Relaxed surfaces of Zr9Pt11 (I4/m)

Miller indices refer to the conventional cell with roughly a = 10.5 Å, c = 6.9 Å. A slab's termination, or an adsorbate's site, needn't be the most stable one. Unless it was free, the lattice is the bulk crystal's, which may come from another functional.

A (321) slab with C added as an adsorbate (1 C, 33 Pt and 27 Zr atoms), relaxed in r2SCAN with the first 34 atoms held:
61
Lattice="8.1254 0 0 0.9862 17.1317 0 0 0 22.5152" pbc="T T F"
Pt 4.249 0.477 6.512
Pt 6.734 10.083 6.491
Zr 8.063 12.379 6.533
Zr 3.992 10.142 6.759
Zr 1.005 4.528 6.85
Pt 2.658 7.753 6.898
Pt 0.882 14.932 6.893
Zr 1.555 0.125 7.121
Pt 6.656 5.548 7.082
Zr 6.081 2.796 7.187
Pt 3.166 2.976 7.302
Zr 8.135 7.903 7.308
Zr 6.166 15.153 7.413
Pt 5.455 12.466 7.453
Zr 4.011 5.531 7.733
Pt 1.445 10.461 7.698
Pt 5.362 7.969 7.834
Zr 2.796 13.228 7.803
Pt 6.795 0.188 7.859
Pt 0.439 2.354 8.115
Pt 1.473 6.126 8.913
Pt 3.774 15.578 8.995
Zr 4.125 0.834 9.059
Zr 6.401 10.287 9.111
Pt 7.905 13.138 9.105
Pt 3.673 11.16 9.434
Pt 4.988 3.48 9.516
Zr 3.041 8.366 9.535
Zr 0.99 15.645 9.505
Zr 6.698 5.968 9.77
Zr 2.229 3.569 10.006
Pt 8.407 8.455 10.024
Zr 5.266 13.422 10.036
Pt 1.596 0.775 10.106
Pt 6.482 15.881 10.348
Zr 7.067 1.817 10.383
Zr 1.093 11.11 10.419
Pt 3.889 5.854 10.502
Pt 2.457 13.481 10.488
Pt 4.892 9.526 11.393
Pt 4.046 1.801 11.653
Pt 6.628 11.726 11.651
Pt 8.112 4.024 11.787
Zr 1.299 6.438 11.77
Zr 3.428 15.868 11.893
Pt 8.859 16.649 12.022
Zr 8.174 13.975 12.148
Zr 5.347 4.094 12.237
Pt 2.15 8.99 12.221
Zr 7.394 9.185 12.39
Zr 3.719 11.723 12.398
Pt 6.787 6.464 12.452
Pt 2.677 4.305 12.613
Zr 4.268 7.373 12.671
Pt 5.404 14.088 12.656
Zr 1.457 1.695 12.834
C 3.232 0.418 13.035
Pt 6.811 1.888 13.048
Pt 1.004 11.456 12.996
Zr 6.212 16.799 13.051
Pt 2.482 13.849 13.432

A (321) slab (33 Pt and 27 Zr atoms), relaxed in r2SCAN with the first 31 atoms held:
60
Lattice="8.1254 0 0 0.9862 17.1317 0 0 0 22.5152" pbc="T T F"
Pt 2.907 13.481 6.727
Pt 6.68 1.823 6.956
Pt 1.197 11.387 6.988
Zr 6.39 16.615 6.989
Zr 4.004 7.147 7.096
Zr 1.322 1.831 7.264
Pt 2.62 4.304 7.302
Pt 5.486 14.104 7.342
Zr 7.56 9.212 7.478
Pt 6.568 6.48 7.671
Pt 2.141 8.882 7.736
Zr 5.223 3.963 7.77
Zr 8.362 13.885 7.791
Zr 4.013 11.168 7.864
Pt 8.963 16.617 7.921
Pt 3.852 1.392 8.168
Pt 7.992 3.993 8.151
Zr 1.156 6.362 8.239
Zr 3.456 15.797 8.185
Pt 6.717 11.689 8.302
Pt 5.27 8.759 8.913
Pt 3.797 5.809 9.388
Zr 1.145 11.101 9.533
Pt 2.482 13.489 9.47
Zr 6.995 1.648 9.586
Pt 6.477 15.929 9.579
Pt 1.596 0.775 9.909
Zr 2.229 3.569 10.009
Pt 8.407 8.455 9.991
Zr 5.266 13.422 9.98
Zr 6.698 5.968 10.245
Pt 5.004 3.484 10.412
Zr 3.027 8.385 10.488
Zr 0.968 15.576 10.517
Pt 3.68 11.152 10.681
Pt 7.784 13.096 10.734
Zr 4.166 0.814 10.886
Zr 6.385 10.274 10.879
Pt 1.392 6.096 10.97
Pt 3.798 15.571 11.004
Pt 0.424 2.368 11.876
Pt 6.817 0.18 12.144
Zr 3.987 5.515 12.234
Pt 5.338 7.951 12.187
Zr 2.85 13.265 12.234
Pt 1.454 10.353 12.32
Pt 3.146 2.975 12.647
Pt 5.458 12.457 12.584
Zr 6.176 15.148 12.602
Zr 8.109 7.876 12.689
Zr 1.573 0.149 12.834
Zr 6.068 2.814 12.78
Pt 6.607 5.54 12.99
Zr 0.971 4.569 13.11
Pt 2.621 7.689 13.084
Pt 0.895 14.929 13.131
Zr 3.991 10.113 13.289
Zr 8.098 12.35 13.324
Pt 4.262 0.498 13.447
Pt 6.743 10.073 13.502

A (321) slab with CH3 added as an adsorbate (1 C, 3 H, 33 Pt and 27 Zr atoms), relaxed in r2SCAN with the first 34 atoms held:
64
Lattice="8.1254 0 0 0.9862 17.1317 0 0 0 22.5152" pbc="T T F"
Pt 4.249 0.477 6.512
Pt 6.734 10.083 6.491
Zr 8.063 12.379 6.533
Zr 3.992 10.142 6.759
Zr 1.005 4.528 6.85
Pt 2.658 7.753 6.898
Pt 0.882 14.932 6.893
Zr 1.555 0.125 7.121
Pt 6.656 5.548 7.082
Zr 6.081 2.796 7.187
Pt 3.166 2.976 7.302
Zr 8.135 7.903 7.308
Zr 6.166 15.153 7.413
Pt 5.455 12.466 7.453
Zr 4.011 5.531 7.733
Pt 1.445 10.461 7.698
Pt 5.362 7.969 7.834
Zr 2.796 13.228 7.803
Pt 6.795 0.188 7.859
Pt 0.439 2.354 8.115
Pt 1.473 6.126 8.913
Pt 3.774 15.578 8.995
Zr 4.125 0.834 9.059
Zr 6.401 10.287 9.111
Pt 7.905 13.138 9.105
Pt 3.673 11.16 9.434
Pt 4.988 3.48 9.516
Zr 3.041 8.366 9.535
Zr 0.99 15.645 9.505
Zr 6.698 5.968 9.77
Zr 2.229 3.569 10.006
Pt 8.407 8.455 10.024
Zr 5.266 13.422 10.036
Pt 1.596 0.775 10.106
Pt 6.53 15.871 10.249
Zr 7.087 1.826 10.336
Zr 1.088 11.115 10.422
Pt 3.831 5.799 10.529
Pt 2.46 13.497 10.493
Pt 4.897 9.526 11.398
Pt 3.816 1.658 11.744
Pt 8.136 4.02 11.744
Pt 6.591 11.774 11.701
Zr 1.29 6.457 11.768
Zr 3.381 15.839 11.812
Pt 8.921 16.712 12.045
Zr 5.312 4.063 12.225
Pt 2.16 9.013 12.2
Zr 8.185 13.976 12.159
Pt 6.773 6.433 12.421
Zr 7.383 9.202 12.387
Zr 3.737 11.732 12.397
Zr 4.253 7.331 12.65
Pt 5.371 14.204 12.685
Zr 1.35 1.913 12.849
Pt 2.764 4.444 12.787
Zr 6.296 16.794 12.777
Pt 6.712 1.905 13.011
Pt 1.001 11.471 12.994
Pt 2.5 13.867 13.434
C 2.183 3.398 14.585
H 2.643 2.395 14.738
H 1.089 3.339 14.756
H 2.567 3.984 15.417

A (321) slab with CH3 added as an adsorbate (1 C, 3 H, 33 Pt and 27 Zr atoms), relaxed in r2SCAN with the first 31 atoms held:
64
Lattice="8.1254 0 0 0.9862 17.1317 0 0 0 22.5152" pbc="T T F"
Pt 2.907 13.481 6.727
Pt 6.68 1.823 6.956
Pt 1.197 11.387 6.988
Zr 6.39 16.615 6.989
Zr 4.004 7.147 7.096
Zr 1.322 1.831 7.264
Pt 2.62 4.304 7.302
Pt 5.486 14.104 7.342
Zr 7.56 9.212 7.478
Pt 6.568 6.48 7.671
Pt 2.141 8.882 7.736
Zr 5.223 3.963 7.77
Zr 8.362 13.885 7.791
Zr 4.013 11.168 7.864
Pt 8.963 16.617 7.921
Pt 3.852 1.392 8.168
Pt 7.992 3.993 8.151
Zr 1.156 6.362 8.239
Zr 3.456 15.797 8.185
Pt 6.717 11.689 8.302
Pt 5.27 8.759 8.913
Pt 3.797 5.809 9.388
Zr 1.145 11.101 9.533
Pt 2.482 13.489 9.47
Zr 6.995 1.648 9.586
Pt 6.477 15.929 9.579
Pt 1.596 0.775 9.909
Zr 2.229 3.569 10.009
Pt 8.407 8.455 9.991
Zr 5.266 13.422 9.98
Zr 6.698 5.968 10.245
Pt 5.007 3.483 10.414
Zr 3.036 8.395 10.473
Zr 0.955 15.564 10.512
Pt 3.672 11.154 10.662
Pt 7.778 13.046 10.806
Zr 4.159 0.812 10.887
Zr 6.37 10.3 10.889
Pt 1.43 6.144 10.995
Pt 3.787 15.564 11.013
Pt 0.425 2.368 11.891
Pt 6.803 0.179 12.138
Pt 5.285 7.961 12.148
Zr 3.987 5.516 12.224
Pt 1.396 10.403 12.247
Zr 2.807 13.228 12.238
Pt 3.144 2.976 12.643
Pt 5.414 12.44 12.595
Zr 6.151 15.149 12.606
Zr 8.082 7.906 12.689
Zr 1.555 0.137 12.835
Zr 6.069 2.811 12.785
Pt 6.606 5.56 12.962
Zr 0.982 4.613 13.09
Pt 0.865 14.916 13.119
Pt 2.516 7.527 13.227
Zr 3.903 10.037 13.335
Pt 4.246 0.496 13.447
Zr 8.028 12.361 13.409
Pt 6.673 10.066 13.509
C 3.077 8.536 15.059
H 4.17 8.587 15.234
H 2.621 9.538 15.232
H 2.684 7.931 15.873

A (321) slab with CH3 added as an adsorbate (1 C, 3 H, 33 Pt and 27 Zr atoms), relaxed in r2SCAN with the first 34 atoms held:
64
Lattice="8.1254 0 0 0.9862 17.1317 0 0 0 22.5152" pbc="T T F"
Pt 4.249 0.477 6.512
Pt 6.734 10.083 6.491
Zr 8.063 12.379 6.533
Zr 3.992 10.142 6.759
Zr 1.005 4.528 6.85
Pt 2.658 7.753 6.898
Pt 0.882 14.932 6.893
Zr 1.555 0.125 7.121
Pt 6.656 5.548 7.082
Zr 6.081 2.796 7.187
Pt 3.166 2.976 7.302
Zr 8.135 7.903 7.308
Zr 6.166 15.153 7.413
Pt 5.455 12.466 7.453
Zr 4.011 5.531 7.733
Pt 1.445 10.461 7.698
Pt 5.362 7.969 7.834
Zr 2.796 13.228 7.803
Pt 6.795 0.188 7.859
Pt 0.439 2.354 8.115
Pt 1.473 6.126 8.913
Pt 3.774 15.578 8.995
Zr 4.125 0.834 9.059
Zr 6.401 10.287 9.111
Pt 7.905 13.138 9.105
Pt 3.673 11.16 9.434
Pt 4.988 3.48 9.516
Zr 3.041 8.366 9.535
Zr 0.99 15.645 9.505
Zr 6.698 5.968 9.77
Zr 2.229 3.569 10.006
Pt 8.407 8.455 10.024
Zr 5.266 13.422 10.036
Pt 1.596 0.775 10.106
Pt 6.529 15.866 10.224
Zr 7.107 1.858 10.358
Zr 1.088 11.111 10.422
Pt 3.886 5.856 10.493
Pt 2.457 13.492 10.489
Pt 4.891 9.528 11.389
Pt 6.588 11.773 11.698
Pt 3.749 1.647 11.809
Zr 1.274 6.431 11.751
Zr 3.343 15.823 11.808
Pt 8.102 3.999 11.874
Pt 8.89 16.713 12.041
Zr 5.293 4.076 12.205
Pt 2.141 8.998 12.211
Zr 8.176 13.98 12.161
Pt 6.758 6.439 12.432
Zr 7.379 9.195 12.379
Zr 3.731 11.732 12.398
Pt 2.66 4.298 12.615
Zr 4.244 7.379 12.666
Pt 5.348 14.186 12.687
Zr 6.245 16.784 12.746
Pt 6.628 1.899 12.999
Pt 0.995 11.469 12.992
Zr 1.329 1.805 13.08
Pt 2.484 13.856 13.445
C 1.628 1.577 15.272
H 1.321 0.592 15.641
H 2.661 1.756 15.585
H 0.996 2.33 15.762

A (132) slab with H added as an adsorbate (1 H, 44 Pt and 36 Zr atoms), relaxed in r2SCAN with the first 40 atoms held:
81
Lattice="8.1254 0 0 -2.414 19.2533 0 0 0 22.8944" pbc="T T F"
Pt 4.437 8.493 6.323
Pt 1.23 10.767 6.346
Zr 6.836 4.019 6.481
Zr 1.461 1.914 6.628
Zr 6.902 9.636 6.578
Zr 1.495 13.54 6.611
Zr 4.027 5.707 6.664
Pt 4.295 13.88 6.699
Pt 1.099 16.232 6.721
Zr 2.084 18.824 6.734
Pt 6.839 1.184 6.793
Zr -1.607 15.603 6.761
Pt -0.857 18.381 6.84
Pt 4.029 2.977 6.919
Pt -1.022 12.527 6.926
Pt 1.427 4.694 6.972
Pt 6.614 6.732 7.011
Zr 1.778 8.133 7.148
Zr 3.944 11.127 7.109
Pt 4.561 17.604 7.145
Pt 2.901 0.79 8.645
Pt -0.169 3.001 8.64
Zr 3.153 15.721 8.62
Zr 0 0 9.012
Zr 5.428 2.002 8.959
Pt 5.491 4.813 9.012
Pt 2.788 6.296 8.992
Zr 5.084 8.011 9.024
Pt -0.282 8.507 8.988
Pt 2.856 9.627 9.012
Pt 5.993 10.746 9.037
Zr 0.627 11.242 9.001
Pt 2.923 12.957 9.032
Zr 5.707 13.468 8.97
Pt 0.221 14.44 9.012
Zr 0.004 5.786 9.055
Zr 0.283 17.251 9.066
Zr 2.559 3.532 9.405
Pt 5.88 16.252 9.384
Pt 2.81 18.463 9.38
Pt 1.202 1.604 10.895
Pt -0.943 12.426 11.047
Pt 4.076 14.721 11.038
Zr 1.679 8.165 11.104
Zr 4.184 11.61 11.308
Zr 1.544 13.731 11.298
Pt 6.45 0.949 11.39
Pt 4.691 3.146 11.439
Pt 1.464 5.46 11.428
Zr 4.269 5.801 11.413
Pt 6.976 6.925 11.443
Zr -1.177 9.681 11.441
Zr 4.38 17.508 11.41
Pt -0.897 17.863 11.449
Zr 3.666 0.391 11.475
Zr 7.489 3.587 11.464
Pt 1.774 16.59 11.563
Pt 4.461 8.641 11.656
Pt 1.32 10.872 11.819
Zr -1.377 15.151 11.93
Zr 2.366 3.292 12.922
Zr 0.4 0.578 13.235
Pt 5.343 13.226 13.212
Pt 5.99 4.935 13.413
Pt 2.848 7.157 13.422
Pt 0.228 8.727 13.54
Pt 2.681 12.586 13.528
Pt 2.938 18.431 13.514
Pt 5.557 10.438 13.6
Zr 3.481 15.372 13.63
Zr -0.271 12.134 13.69
Pt 0.775 14.69 13.697
Pt 5.69 17.104 13.741
Zr 5.558 2.058 13.791
Zr 0.358 5.974 13.786
Zr 2.834 9.834 13.805
Zr 0.393 17.352 13.846
Zr 5.588 7.64 13.883
Pt 3.062 0.906 14.12
Pt -0.082 3.075 14.223
H 1.347 4.273 14.605

A (132) slab with H added as an adsorbate (1 H, 44 Pt and 36 Zr atoms), relaxed in r2SCAN with the first 40 atoms held:
81
Lattice="8.1254 0 0 -2.414 19.2533 0 0 0 22.8944" pbc="T T F"
Pt 4.437 8.493 6.323
Pt 1.23 10.767 6.346
Zr 6.836 4.019 6.481
Zr 1.461 1.914 6.628
Zr 6.902 9.636 6.578
Zr 1.495 13.54 6.611
Zr 4.027 5.707 6.664
Pt 4.295 13.88 6.699
Pt 1.099 16.232 6.721
Zr 2.084 18.824 6.734
Pt 6.839 1.184 6.793
Zr -1.607 15.603 6.761
Pt -0.857 18.381 6.84
Pt 4.029 2.977 6.919
Pt -1.022 12.527 6.926
Pt 1.427 4.694 6.972
Pt 6.614 6.732 7.011
Zr 1.778 8.133 7.148
Zr 3.944 11.127 7.109
Pt 4.561 17.604 7.145
Pt 2.901 0.79 8.645
Pt -0.169 3.001 8.64
Zr 3.153 15.721 8.62
Zr 0 0 9.012
Zr 5.428 2.002 8.959
Pt 5.491 4.813 9.012
Pt 2.788 6.296 8.992
Zr 5.084 8.011 9.024
Pt -0.282 8.507 8.988
Pt 2.856 9.627 9.012
Pt 5.993 10.746 9.037
Zr 0.627 11.242 9.001
Pt 2.923 12.957 9.032
Zr 5.707 13.468 8.97
Pt 0.221 14.44 9.012
Zr 0.004 5.786 9.055
Zr 0.283 17.251 9.066
Zr 2.559 3.532 9.405
Pt 5.88 16.252 9.384
Pt 2.81 18.463 9.38
Pt 1.207 1.595 10.891
Pt -0.946 12.432 11.046
Pt 4.073 14.718 11.04
Zr 1.671 8.166 11.078
Zr 4.162 11.6 11.303
Zr 1.541 13.726 11.301
Pt 6.459 0.947 11.419
Pt 4.706 3.14 11.424
Zr 4.27 5.801 11.395
Pt 6.981 6.935 11.448
Zr -1.201 9.683 11.44
Zr 4.377 17.507 11.413
Zr 3.677 0.382 11.48
Zr 7.511 3.599 11.452
Pt 1.475 5.476 11.457
Pt -0.896 17.859 11.452
Pt 1.773 16.586 11.565
Pt 4.426 8.594 11.709
Pt 1.296 10.864 11.831
Zr -1.38 15.148 11.929
Zr 2.396 3.261 12.863
Zr 0.421 0.552 13.233
Pt 5.329 13.221 13.204
Pt 5.951 4.935 13.395
Pt 2.806 7.04 13.474
Pt 0.186 8.695 13.525
Pt 2.673 12.563 13.53
Pt 2.929 18.43 13.521
Pt 5.532 10.446 13.584
Zr 3.474 15.376 13.631
Zr -0.283 12.133 13.694
Pt 0.771 14.68 13.701
Pt 5.688 17.087 13.745
Zr 5.529 2.065 13.815
Zr 0.317 5.949 13.802
Zr 2.814 9.798 13.787
Zr 5.608 7.631 13.901
Zr 0.392 17.348 13.857
Pt 3.063 0.918 14.133
Pt -0.058 3.117 14.127
H 3.546 7.787 14.866

A (132) slab with CO added as an adsorbate (1 C, 1 O, 44 Pt and 36 Zr atoms), relaxed in r2SCAN with the first 40 atoms held:
82
Lattice="8.1254 0 0 -2.414 19.2533 0 0 0 22.8944" pbc="T T F"
Pt 4.437 8.493 6.323
Pt 1.23 10.767 6.346
Zr 6.836 4.019 6.481
Zr 1.461 1.914 6.628
Zr 6.902 9.636 6.578
Zr 1.495 13.54 6.611
Zr 4.027 5.707 6.664
Pt 4.295 13.88 6.699
Pt 1.099 16.232 6.721
Zr 2.084 18.824 6.734
Pt 6.839 1.184 6.793
Zr -1.607 15.603 6.761
Pt -0.857 18.381 6.84
Pt 4.029 2.977 6.919
Pt -1.022 12.527 6.926
Pt 1.427 4.694 6.972
Pt 6.614 6.732 7.011
Zr 1.778 8.133 7.148
Zr 3.944 11.127 7.109
Pt 4.561 17.604 7.145
Pt 2.901 0.79 8.645
Pt -0.169 3.001 8.64
Zr 3.153 15.721 8.62
Zr 0 0 9.012
Zr 5.428 2.002 8.959
Pt 5.491 4.813 9.012
Pt 2.788 6.296 8.992
Zr 5.084 8.011 9.024
Pt -0.282 8.507 8.988
Pt 2.856 9.627 9.012
Pt 5.993 10.746 9.037
Zr 0.627 11.242 9.001
Pt 2.923 12.957 9.032
Zr 5.707 13.468 8.97
Pt 0.221 14.44 9.012
Zr 0.004 5.786 9.055
Zr 0.283 17.251 9.066
Zr 2.559 3.532 9.405
Pt 5.88 16.252 9.384
Pt 2.81 18.463 9.38
Pt 1.19 1.617 10.898
Pt -0.928 12.434 11.036
Pt 4.08 14.719 11.048
Zr 1.709 8.155 11.144
Zr 1.559 13.731 11.294
Pt 6.439 0.95 11.429
Pt 4.677 3.142 11.408
Pt 1.453 5.446 11.421
Zr 4.264 5.829 11.426
Pt 6.984 6.887 11.435
Zr -1.157 9.664 11.436
Zr 4.204 11.604 11.356
Zr 4.373 17.51 11.409
Pt -0.905 17.87 11.449
Zr 3.658 0.385 11.478
Zr 7.453 3.606 11.453
Pt 1.763 16.59 11.551
Pt 4.47 8.605 11.687
Pt 1.337 10.865 11.787
Zr -1.356 15.155 11.898
Zr 2.367 3.278 12.858
Zr 0.401 0.552 13.236
Pt 5.37 13.287 13.237
Pt 5.886 4.911 13.392
Pt 2.711 6.992 13.451
Pt 0.23 8.734 13.529
Pt 5.644 10.535 13.537
Pt 2.706 12.589 13.513
Pt 2.915 18.423 13.514
Zr 3.467 15.401 13.638
Zr -0.206 12.118 13.676
Pt 0.771 14.692 13.693
Pt 5.69 17.084 13.738
Zr 5.503 2.055 13.813
Zr 0.234 5.957 13.758
Zr 2.895 9.789 13.924
Zr 0.388 17.356 13.858
Zr 5.596 7.747 14.047
Pt 3.035 0.923 14.132
Pt -0.086 3.127 14.116
C 3.62 8.154 15.083
O 4.413 7.441 15.796

A (132) slab with CO added as an adsorbate (1 C, 1 O, 44 Pt and 36 Zr atoms), relaxed in r2SCAN with the first 40 atoms held:
82
Lattice="8.1254 0 0 -2.414 19.2533 0 0 0 22.8944" pbc="T T F"
Pt 4.437 8.493 6.323
Pt 1.23 10.767 6.346
Zr 6.836 4.019 6.481
Zr 1.461 1.914 6.628
Zr 6.902 9.636 6.578
Zr 1.495 13.54 6.611
Zr 4.027 5.707 6.664
Pt 4.295 13.88 6.699
Pt 1.099 16.232 6.721
Zr 2.084 18.824 6.734
Pt 6.839 1.184 6.793
Zr -1.607 15.603 6.761
Pt -0.857 18.381 6.84
Pt 4.029 2.977 6.919
Pt -1.022 12.527 6.926
Pt 1.427 4.694 6.972
Pt 6.614 6.732 7.011
Zr 1.778 8.133 7.148
Zr 3.944 11.127 7.109
Pt 4.561 17.604 7.145
Pt 2.901 0.79 8.645
Pt -0.169 3.001 8.64
Zr 3.153 15.721 8.62
Zr 0 0 9.012
Zr 5.428 2.002 8.959
Pt 5.491 4.813 9.012
Pt 2.788 6.296 8.992
Zr 5.084 8.011 9.024
Pt -0.282 8.507 8.988
Pt 2.856 9.627 9.012
Pt 5.993 10.746 9.037
Zr 0.627 11.242 9.001
Pt 2.923 12.957 9.032
Zr 5.707 13.468 8.97
Pt 0.221 14.44 9.012
Zr 0.004 5.786 9.055
Zr 0.283 17.251 9.066
Zr 2.559 3.532 9.405
Pt 5.88 16.252 9.384
Pt 2.81 18.463 9.38
Pt 1.191 1.612 10.897
Pt -0.926 12.443 11.027
Pt 4.082 14.735 11.037
Zr 1.649 8.163 11.135
Zr 4.167 11.548 11.344
Zr 1.575 13.712 11.299
Pt 6.438 0.95 11.423
Pt 4.676 3.144 11.417
Pt 1.423 5.436 11.408
Zr 4.258 5.819 11.411
Pt 6.947 6.896 11.408
Zr 4.373 17.509 11.413
Pt -0.903 17.872 11.447
Zr 3.661 0.386 11.476
Zr 7.457 3.592 11.463
Zr -1.198 9.69 11.47
Pt 1.761 16.587 11.553
Pt 4.436 8.658 11.665
Pt 1.298 10.852 11.811
Zr -1.342 15.161 11.889
Zr 2.373 3.27 12.864
Zr 0.401 0.549 13.235
Pt 5.344 13.27 13.163
Pt 5.891 4.914 13.4
Pt 2.758 7.015 13.364
Pt 0.229 8.653 13.52
Pt 2.692 12.549 13.5
Pt 2.922 18.428 13.516
Pt 5.649 10.567 13.637
Zr 3.475 15.381 13.632
Zr -0.238 12.157 13.671
Pt 0.788 14.699 13.691
Pt 5.697 17.076 13.737
Zr 5.504 2.056 13.815
Zr 0.242 5.926 13.772
Zr 0.39 17.358 13.858
Zr 5.521 7.717 13.979
Zr 2.81 9.741 13.993
Pt 3.04 0.918 14.131
Pt -0.082 3.107 14.133
C 4.697 9.258 15.212
O 3.855 9.945 15.867

A (321) slab with H added as an adsorbate (1 H, 33 Pt and 27 Zr atoms), relaxed in r2SCAN with the first 34 atoms held:
61
Lattice="8.1254 0 0 0.9862 17.1317 0 0 0 22.5152" pbc="T T F"
Pt 4.249 0.477 6.512
Pt 6.734 10.083 6.491
Zr 8.063 12.379 6.533
Zr 3.992 10.142 6.759
Zr 1.005 4.528 6.85
Pt 2.658 7.753 6.898
Pt 0.882 14.932 6.893
Zr 1.555 0.125 7.121
Pt 6.656 5.548 7.082
Zr 6.081 2.796 7.187
Pt 3.166 2.976 7.302
Zr 8.135 7.903 7.308
Zr 6.166 15.153 7.413
Pt 5.455 12.466 7.453
Zr 4.011 5.531 7.733
Pt 1.445 10.461 7.698
Pt 5.362 7.969 7.834
Zr 2.796 13.228 7.803
Pt 6.795 0.188 7.859
Pt 0.439 2.354 8.115
Pt 1.473 6.126 8.913
Pt 3.774 15.578 8.995
Zr 4.125 0.834 9.059
Zr 6.401 10.287 9.111
Pt 7.905 13.138 9.105
Pt 3.673 11.16 9.434
Pt 4.988 3.48 9.516
Zr 3.041 8.366 9.535
Zr 0.99 15.645 9.505
Zr 6.698 5.968 9.77
Zr 2.229 3.569 10.006
Pt 8.407 8.455 10.024
Zr 5.266 13.422 10.036
Pt 1.596 0.775 10.106
Pt 6.53 15.834 10.193
Zr 7.075 1.858 10.329
Zr 1.078 11.116 10.43
Pt 3.874 5.851 10.507
Pt 2.449 13.489 10.485
Pt 4.89 9.557 11.412
Pt 6.58 11.791 11.712
Pt 3.783 1.758 11.786
Pt 8.094 4.048 11.789
Zr 1.299 6.466 11.806
Zr 3.308 15.78 11.82
Pt 8.857 16.709 12.026
Zr 5.308 4.096 12.224
Pt 2.142 9.067 12.182
Zr 8.168 14 12.166
Pt 6.766 6.48 12.41
Zr 7.376 9.222 12.391
Zr 3.716 11.758 12.407
Pt 2.663 4.262 12.687
Zr 4.228 7.386 12.673
Pt 5.352 14.217 12.69
Zr 6.195 16.855 12.676
Zr 1.279 1.84 12.778
Pt 6.668 1.914 13.013
Pt 0.978 11.497 13.007
H 2.687 5.909 13.451
Pt 2.468 13.862 13.492

A (321) slab with H added as an adsorbate (1 H, 33 Pt and 27 Zr atoms), relaxed in r2SCAN with the first 31 atoms held:
61
Lattice="8.1254 0 0 0.9862 17.1317 0 0 0 22.5152" pbc="T T F"
Pt 2.907 13.481 6.727
Pt 6.68 1.823 6.956
Pt 1.197 11.387 6.988
Zr 6.39 16.615 6.989
Zr 4.004 7.147 7.096
Zr 1.322 1.831 7.264
Pt 2.62 4.304 7.302
Pt 5.486 14.104 7.342
Zr 7.56 9.212 7.478
Pt 6.568 6.48 7.671
Pt 2.141 8.882 7.736
Zr 5.223 3.963 7.77
Zr 8.362 13.885 7.791
Zr 4.013 11.168 7.864
Pt 8.963 16.617 7.921
Pt 3.852 1.392 8.168
Pt 7.992 3.993 8.151
Zr 1.156 6.362 8.239
Zr 3.456 15.797 8.185
Pt 6.717 11.689 8.302
Pt 5.27 8.759 8.913
Pt 3.797 5.809 9.388
Zr 1.145 11.101 9.533
Pt 2.482 13.489 9.47
Zr 6.995 1.648 9.586
Pt 6.477 15.929 9.579
Pt 1.596 0.775 9.909
Zr 2.229 3.569 10.009
Pt 8.407 8.455 9.991
Zr 5.266 13.422 9.98
Zr 6.698 5.968 10.245
Pt 5.002 3.485 10.405
Zr 3.025 8.38 10.49
Zr 0.966 15.581 10.523
Pt 3.683 11.149 10.679
Pt 7.795 13.095 10.728
Zr 4.162 0.809 10.901
Zr 6.387 10.274 10.879
Pt 1.382 6.095 10.97
Pt 3.792 15.571 11.007
Pt 0.413 2.342 11.882
Pt 6.763 0.174 12.119
Zr 3.986 5.51 12.233
Pt 5.342 7.95 12.187
Zr 2.846 13.265 12.232
Pt 1.45 10.349 12.314
Pt 3.175 2.91 12.645
Pt 5.461 12.461 12.579
Zr 8.11 7.872 12.692
Zr 6.143 15.145 12.667
Zr 6.055 2.807 12.771
Zr 1.605 0.151 12.861
Pt 6.611 5.527 12.975
Zr 1.004 4.54 13.091
Pt 2.625 7.684 13.082
Pt 0.892 14.937 13.125
Zr 3.986 10.114 13.289
Zr 8.096 12.36 13.318
Pt 6.743 10.074 13.497
Pt 4.204 0.51 13.567
H 5.403 16.161 14.394

A (321) slab with H added as an adsorbate (1 H, 33 Pt and 27 Zr atoms), relaxed in r2SCAN with the first 31 atoms held:
61
Lattice="8.1254 0 0 0.9862 17.1317 0 0 0 22.5152" pbc="T T F"
Pt 2.907 13.481 6.727
Pt 6.68 1.823 6.956
Pt 1.197 11.387 6.988
Zr 6.39 16.615 6.989
Zr 4.004 7.147 7.096
Zr 1.322 1.831 7.264
Pt 2.62 4.304 7.302
Pt 5.486 14.104 7.342
Zr 7.56 9.212 7.478
Pt 6.568 6.48 7.671
Pt 2.141 8.882 7.736
Zr 5.223 3.963 7.77
Zr 8.362 13.885 7.791
Zr 4.013 11.168 7.864
Pt 8.963 16.617 7.921
Pt 3.852 1.392 8.168
Pt 7.992 3.993 8.151
Zr 1.156 6.362 8.239
Zr 3.456 15.797 8.185
Pt 6.717 11.689 8.302
Pt 5.27 8.759 8.913
Pt 3.797 5.809 9.388
Zr 1.145 11.101 9.533
Pt 2.482 13.489 9.47
Zr 6.995 1.648 9.586
Pt 6.477 15.929 9.579
Pt 1.596 0.775 9.909
Zr 2.229 3.569 10.009
Pt 8.407 8.455 9.991
Zr 5.266 13.422 9.98
Zr 6.698 5.968 10.245
Pt 5.006 3.489 10.426
Zr 3.027 8.383 10.493
Zr 0.973 15.6 10.522
Pt 3.672 11.16 10.689
Pt 7.799 13.153 10.709
Zr 4.177 0.814 10.89
Zr 6.373 10.255 10.875
Pt 1.388 6.094 10.976
Pt 3.797 15.57 11.008
Pt 0.405 2.366 11.863
Pt 6.842 0.137 12.193
Zr 3.976 5.512 12.239
Pt 5.327 7.949 12.203
Zr 2.858 13.282 12.239
Pt 1.44 10.304 12.306
Pt 3.137 2.958 12.645
Pt 5.443 12.447 12.587
Zr 6.14 15.138 12.588
Zr 8.099 7.864 12.692
Zr 1.589 0.197 12.834
Zr 6.049 2.776 12.794
Pt 6.601 5.523 12.96
Zr 0.966 4.548 13.109
Pt 2.614 7.688 13.09
Pt 0.892 14.995 13.218
Zr 3.979 10.118 13.292
Zr 8.107 12.312 13.263
Pt 4.27 0.487 13.459
Pt 6.728 10.074 13.499
H 1.565 13.642 14.095
